Relaxed structures: F-43m ZnTe(110) on R-3m Tl2O(0001)

4 cells of ZnTe(110) on 10 of Tl2O(0001), with [001] along [10-10]; the film is strained by +2.0% and +0.0% in the plane and −0.4% along its normal. The learned potential PET-MAD placed the film on the substrate, for up to three pairs of terminations. DFT then relaxed up to 6 Å on each side of the interface, with the rest of the substrate held and the rest of the film rigid, and the same atoms of each slab alone.

The interface (40 O, 36 Te, 80 Tl and 36 Zn atoms), relaxed in r2SCAN+rVV10:
192
Lattice="0 6.0838 0 -17.5625 0 0 0 0 57.6" pbc="T T F"
Tl -15.807 1.011 7.284
Tl -12.294 1.011 7.284
Tl -8.782 1.011 7.284
Tl -5.269 1.011 7.284
Tl -1.757 1.011 7.284
Tl -14.05 4.053 7.284
Tl -10.538 4.053 7.284
Tl -7.025 4.053 7.284
Tl -3.513 4.053 7.284
Tl 0 4.053 7.284
O -15.812 3.038 8.792
O -12.3 3.038 8.792
O -8.787 3.038 8.792
O -5.275 3.038 8.792
O -1.762 3.038 8.792
O -14.056 6.08 8.792
O -10.543 6.08 8.792
O -7.031 6.08 8.792
O -3.518 6.08 8.792
O -0.006 6.08 8.792
Tl -14.05 2.027 10.306
Tl -10.537 2.027 10.306
Tl -7.025 2.027 10.306
Tl -3.513 2.027 10.306
Tl 0 2.027 10.306
Tl -15.806 5.069 10.306
Tl -12.294 5.069 10.306
Tl -8.781 5.069 10.306
Tl -5.269 5.069 10.306
Tl -1.756 5.069 10.306
Tl -14.05 0 13.648
Tl -10.537 0 13.648
Tl -7.025 0 13.648
Tl -3.513 0 13.648
Tl 0 0 13.648
Tl -15.806 3.042 13.648
Tl -12.294 3.042 13.648
Tl -8.781 3.042 13.648
Tl -5.269 3.042 13.648
Tl -1.756 3.042 13.648
O -14.05 2.028 15.163
O -10.537 2.028 15.163
O -7.025 2.028 15.163
O -3.513 2.028 15.163
O 0 2.028 15.163
O -15.806 5.07 15.163
O -12.294 5.07 15.163
O -8.781 5.07 15.163
O -5.269 5.07 15.163
O -1.756 5.07 15.163
Tl -15.806 1.014 16.672
Tl -12.294 1.014 16.672
Tl -8.781 1.014 16.672
Tl -5.269 1.014 16.672
Tl -1.756 1.014 16.672
Tl -14.05 4.056 16.672
Tl -10.537 4.056 16.672
Tl -7.025 4.056 16.672
Tl -3.513 4.056 16.672
Tl 0 4.056 16.672
Tl -14.05 0 20.021
Tl -10.537 0 20.021
Tl -7.025 0 20.021
Tl -3.513 0 20.021
Tl 0 0 20.021
Tl -15.806 3.042 20.021
Tl -12.294 3.042 20.021
Tl -8.781 3.042 20.021
Tl -5.269 3.042 20.021
Tl -1.756 3.042 20.021
O -14.05 2.028 21.53
O -10.537 2.028 21.53
O -7.025 2.028 21.53
O -3.513 2.028 21.53
O 0 2.028 21.53
O -15.806 5.07 21.53
O -12.294 5.07 21.53
O -8.781 5.07 21.53
O -5.269 5.07 21.53
O -1.756 5.07 21.53
Tl -15.806 1.014 23.045
Tl -12.294 1.014 23.045
Tl -8.781 1.014 23.045
Tl -5.269 1.014 23.045
Tl -1.756 1.014 23.045
Tl -14.05 4.056 23.045
Tl -10.537 4.056 23.045
Tl -7.025 4.056 23.045
Tl -3.513 4.056 23.045
Tl 0 4.056 23.045
Tl -14.049 2.039 26.374
Tl -10.539 2.004 26.369
Tl -7.029 2.015 26.369
Tl -3.518 2.061 26.38
Tl -0.001 2.076 26.385
Tl -15.814 5.077 26.409
Tl -12.3 5.061 26.384
Tl -8.783 5.056 26.376
Tl -5.264 5.068 26.394
Tl -1.757 5.082 26.418
O -1.761 1.078 27.847
O -12.294 0.99 27.884
O -8.786 0.97 27.894
O -5.276 1.022 27.87
O -15.805 1.057 27.856
O -10.54 4.043 27.88
O -7.03 4.047 27.889
O -14.049 4.058 27.924
O -3.521 4.066 27.956
O -0.002 4.072 27.977
Tl -14.064 0.021 29.401
Tl -3.504 0.051 29.396
Tl -0.006 0.073 29.394
Tl -12.277 3.015 29.385
Tl -8.788 3.005 29.371
Tl -5.295 3.033 29.405
Tl -15.787 3.053 29.429
Tl -1.767 3.064 29.443
Tl -10.543 6.057 29.412
Tl -7.016 6.072 29.406
Te -17.341 4.59 32.886
Te -12.945 4.596 32.87
Te -8.568 4.601 32.871
Te -4.183 4.593 32.878
Zn -15.141 3.375 33.51
Zn -10.756 3.382 33.537
Zn -6.377 3.38 33.527
Zn -1.982 3.374 33.497
Zn -17.347 5.977 35.108
Zn -12.959 5.973 35.103
Zn -8.561 5.974 35.107
Zn -4.166 5.975 35.104
Te -15.149 1.399 35.182
Te -10.759 1.393 35.188
Te -6.367 1.397 35.186
Te -1.977 1.403 35.178
Zn -15.148 2.963 37.321
Zn -10.758 2.962 37.324
Zn -6.365 2.963 37.323
Zn -1.976 2.963 37.321
Te -17.343 4.466 37.296
Te -12.953 4.465 37.295
Te -8.562 4.464 37.296
Te -4.171 4.466 37.295
Te -15.148 1.41 39.447
Te -10.757 1.41 39.447
Te -6.367 1.41 39.447
Te -1.976 1.41 39.447
Zn -17.343 5.995 39.447
Zn -12.952 5.995 39.447
Zn -8.562 5.995 39.447
Zn -4.171 5.995 39.447
Zn -15.148 2.953 41.59
Zn -10.757 2.953 41.59
Zn -6.366 2.953 41.59
Zn -1.976 2.953 41.59
Te -17.343 4.452 41.59
Te -12.953 4.452 41.59
Te -8.562 4.452 41.59
Te -4.171 4.452 41.59
Te -15.148 1.41 43.732
Te -10.757 1.41 43.732
Te -6.367 1.41 43.732
Te -1.976 1.41 43.732
Zn -17.343 5.995 43.732
Zn -12.952 5.995 43.732
Zn -8.562 5.995 43.732
Zn -4.171 5.995 43.732
Zn -15.147 2.964 45.848
Zn -10.756 2.964 45.848
Zn -6.365 2.964 45.848
Zn -1.975 2.964 45.848
Te -17.343 4.466 45.886
Te -12.952 4.466 45.886
Te -8.562 4.466 45.886
Te -4.171 4.466 45.886
Te -15.15 1.405 47.989
Te -10.76 1.405 47.989
Te -6.369 1.405 47.989
Te -1.979 1.405 47.989
Zn -17.345 5.986 48.077
Zn -12.954 5.986 48.077
Zn -8.564 5.986 48.077
Zn -4.173 5.986 48.077
Zn -15.152 3.42 49.614
Zn -10.761 3.42 49.614
Zn -6.371 3.42 49.614
Zn -1.98 3.42 49.614
Te -17.346 4.614 50.322
Te -12.955 4.614 50.322
Te -8.564 4.614 50.322
Te -4.174 4.614 50.322

The strained slab of F-43m ZnTe(110) alone (36 Te and 36 Zn atoms), relaxed in r2SCAN+rVV10:
72
Lattice="0 6.0838 0 -17.5625 0 0 0 0 30.72" pbc="T T F"
Te -17.348 4.607 6.627
Te -12.956 4.609 6.627
Te -8.566 4.609 6.627
Te -4.174 4.606 6.628
Zn -15.153 3.422 7.336
Zn -10.763 3.423 7.335
Zn -6.372 3.42 7.336
Zn -1.98 3.42 7.334
Zn -17.342 5.984 8.871
Zn -12.952 5.985 8.871
Zn -8.562 5.985 8.87
Zn -4.17 5.984 8.871
Te -15.149 1.404 8.96
Te -10.759 1.405 8.96
Te -6.368 1.404 8.962
Te -1.976 1.404 8.96
Zn -15.145 2.965 11.1
Zn -10.756 2.965 11.102
Zn -6.365 2.964 11.101
Zn -1.974 2.965 11.101
Te -17.342 4.467 11.063
Te -12.951 4.466 11.062
Te -8.562 4.467 11.062
Te -4.171 4.467 11.062
Te -15.147 1.408 13.218
Te -10.756 1.408 13.218
Te -6.365 1.408 13.218
Te -1.975 1.408 13.218
Zn -17.342 5.993 13.218
Zn -12.951 5.993 13.218
Zn -8.56 5.993 13.218
Zn -4.17 5.993 13.218
Zn -15.146 2.952 15.361
Zn -10.756 2.952 15.361
Zn -6.365 2.952 15.361
Zn -1.974 2.952 15.361
Te -17.342 4.45 15.361
Te -12.951 4.45 15.361
Te -8.561 4.45 15.361
Te -4.17 4.45 15.361
Te -15.147 1.408 17.503
Te -10.756 1.408 17.503
Te -6.365 1.408 17.503
Te -1.975 1.408 17.503
Zn -17.342 5.993 17.503
Zn -12.951 5.993 17.503
Zn -8.56 5.993 17.503
Zn -4.17 5.993 17.503
Zn -15.145 2.962 19.619
Zn -10.755 2.962 19.619
Zn -6.364 2.962 19.619
Zn -1.973 2.962 19.619
Te -17.341 4.464 19.658
Te -12.951 4.464 19.658
Te -8.56 4.464 19.658
Te -4.17 4.464 19.658
Te -15.149 1.403 21.76
Te -10.758 1.403 21.76
Te -6.368 1.403 21.76
Te -1.977 1.403 21.76
Zn -17.343 5.984 21.848
Zn -12.953 5.984 21.848
Zn -8.562 5.984 21.848
Zn -4.172 5.984 21.848
Zn -15.151 3.418 23.385
Zn -10.76 3.418 23.385
Zn -6.369 3.418 23.385
Zn -1.979 3.418 23.385
Te -17.344 4.612 24.093
Te -12.954 4.612 24.093
Te -8.563 4.612 24.093
Te -4.172 4.612 24.093

The interface (40 O, 36 Te, 80 Tl and 36 Zn atoms), relaxed in r2SCAN+rVV10:
192
Lattice="0 6.0838 0 -17.5625 0 0 0 0 57.6" pbc="T T F"
Tl -15.805 1.016 7.192
Tl -12.293 1.016 7.192
Tl -8.78 1.016 7.192
Tl -5.268 1.016 7.192
Tl -1.755 1.016 7.192
Tl -14.049 4.058 7.192
Tl -10.537 4.058 7.192
Tl -7.024 4.058 7.192
Tl -3.511 4.058 7.192
Tl 0.001 4.058 7.192
O -14.055 0.001 8.698
O -10.542 0.001 8.698
O -7.029 0.001 8.698
O -3.517 0.001 8.698
O -0.005 0.001 8.698
O -15.811 3.043 8.698
O -12.298 3.043 8.698
O -8.786 3.043 8.698
O -5.273 3.043 8.698
O -1.761 3.043 8.698
Tl -14.049 2.033 10.215
Tl -10.536 2.033 10.215
Tl -7.024 2.033 10.215
Tl -3.511 2.033 10.215
Tl 0.001 2.033 10.215
Tl -15.805 5.074 10.215
Tl -12.293 5.074 10.215
Tl -8.78 5.074 10.215
Tl -5.268 5.074 10.215
Tl -1.755 5.074 10.215
Tl -15.806 1.014 13.648
Tl -12.294 1.014 13.648
Tl -8.781 1.014 13.648
Tl -5.269 1.014 13.648
Tl -1.756 1.014 13.648
Tl -14.05 4.056 13.648
Tl -10.537 4.056 13.648
Tl -7.025 4.056 13.648
Tl -3.513 4.056 13.648
Tl 0 4.056 13.648
O -14.05 0 15.157
O -10.537 0 15.157
O -7.025 0 15.157
O -3.513 0 15.157
O 0 0 15.157
O -15.806 3.042 15.157
O -12.294 3.042 15.157
O -8.781 3.042 15.157
O -5.269 3.042 15.157
O -1.756 3.042 15.157
Tl -14.05 2.028 16.672
Tl -10.537 2.028 16.672
Tl -7.025 2.028 16.672
Tl -3.513 2.028 16.672
Tl 0 2.028 16.672
Tl -15.806 5.07 16.672
Tl -12.294 5.07 16.672
Tl -8.781 5.07 16.672
Tl -5.269 5.07 16.672
Tl -1.756 5.07 16.672
Tl -14.05 0 20.009
Tl -10.537 0 20.009
Tl -7.025 0 20.009
Tl -3.513 0 20.009
Tl 0 0 20.009
Tl -15.806 3.042 20.009
Tl -12.294 3.042 20.009
Tl -8.781 3.042 20.009
Tl -5.269 3.042 20.009
Tl -1.756 3.042 20.009
O -14.05 2.028 21.523
O -10.537 2.028 21.523
O -7.025 2.028 21.523
O -3.513 2.028 21.523
O 0 2.028 21.523
O -15.806 5.07 21.523
O -12.294 5.07 21.523
O -8.781 5.07 21.523
O -5.269 5.07 21.523
O -1.756 5.07 21.523
Tl -15.806 1.014 23.033
Tl -12.294 1.014 23.033
Tl -8.781 1.014 23.033
Tl -5.269 1.014 23.033
Tl -1.756 1.014 23.033
Tl -14.05 4.056 23.033
Tl -10.537 4.056 23.033
Tl -7.025 4.056 23.033
Tl -3.513 4.056 23.033
Tl 0 4.056 23.033
Tl -15.804 3.027 26.44
Tl -12.293 2.999 26.434
Tl -8.782 3.022 26.439
Tl -14.053 6.055 26.446
Tl -10.534 6.054 26.445
Tl -5.27 3.066 26.452
Tl -1.755 3.07 26.453
Tl -7.018 6.069 26.468
Tl -3.512 6.079 26.488
Tl -0.006 6.071 26.471
O -17.56 2.036 27.925
O -7.029 2.028 27.929
O -3.514 2.07 27.912
O -12.294 5.037 27.938
O -14.049 1.974 27.951
O -10.539 1.97 27.954
O -15.803 5.049 27.975
O -8.785 5.047 27.969
O -5.274 5.064 28.035
O -1.754 5.065 28.04
Tl -14.034 4.005 29.444
Tl -10.549 4.003 29.442
Tl -15.816 1.002 29.47
Tl -12.294 0.965 29.477
Tl -8.77 0.994 29.472
Tl -5.261 1.054 29.465
Tl -1.761 1.06 29.464
Tl -17.537 4.039 29.488
Tl -7.049 4.034 29.483
Tl -3.514 4.059 29.514
Te -10.153 5.558 32.948
Te -5.766 5.549 32.961
Te -1.361 5.545 32.966
Te -14.531 5.554 32.951
Zn -16.724 4.334 33.604
Zn -12.341 4.339 33.619
Zn -7.962 4.336 33.605
Zn -3.565 4.331 33.583
Zn -14.541 0.844 35.187
Zn -10.143 0.844 35.186
Zn -5.752 0.846 35.188
Zn -1.37 0.847 35.19
Te -12.342 2.349 35.271
Te -16.733 2.353 35.268
Te -7.951 2.353 35.267
Te -3.561 2.358 35.262
Zn -16.732 3.918 37.406
Zn -12.341 3.917 37.407
Zn -7.95 3.917 37.406
Zn -3.56 3.917 37.404
Te -14.536 5.419 37.38
Te -10.146 5.419 37.38
Te -5.755 5.42 37.38
Te -1.365 5.42 37.381
Zn -14.536 0.867 39.531
Zn -10.145 0.867 39.531
Zn -5.755 0.867 39.531
Zn -1.364 0.867 39.531
Te -16.732 2.366 39.531
Te -12.341 2.366 39.531
Te -7.95 2.366 39.531
Te -3.56 2.366 39.531
Zn -16.731 3.909 41.674
Zn -12.341 3.909 41.674
Zn -7.95 3.909 41.674
Zn -3.559 3.909 41.674
Te -14.536 5.407 41.674
Te -10.146 5.407 41.674
Te -5.755 5.407 41.674
Te -1.364 5.407 41.674
Zn -14.536 0.867 43.816
Zn -10.145 0.867 43.816
Zn -5.755 0.867 43.816
Zn -1.364 0.867 43.816
Te -16.732 2.366 43.816
Te -12.341 2.366 43.816
Te -7.95 2.366 43.816
Te -3.56 2.366 43.816
Zn -16.73 3.919 45.932
Zn -12.34 3.919 45.932
Zn -7.949 3.919 45.932
Zn -3.558 3.919 45.932
Te -14.536 5.422 45.971
Te -10.145 5.422 45.971
Te -5.755 5.422 45.971
Te -1.364 5.422 45.971
Te -16.734 2.36 48.073
Te -12.344 2.36 48.073
Te -7.953 2.36 48.073
Te -3.562 2.36 48.073
Zn -14.538 0.857 48.161
Zn -10.147 0.857 48.161
Zn -5.757 0.857 48.161
Zn -1.366 0.857 48.161
Zn -16.736 4.376 49.698
Zn -12.345 4.376 49.698
Zn -7.954 4.376 49.698
Zn -3.564 4.376 49.698
Te -14.539 5.57 50.406
Te -10.148 5.57 50.406
Te -5.757 5.57 50.406
Te -1.367 5.57 50.406
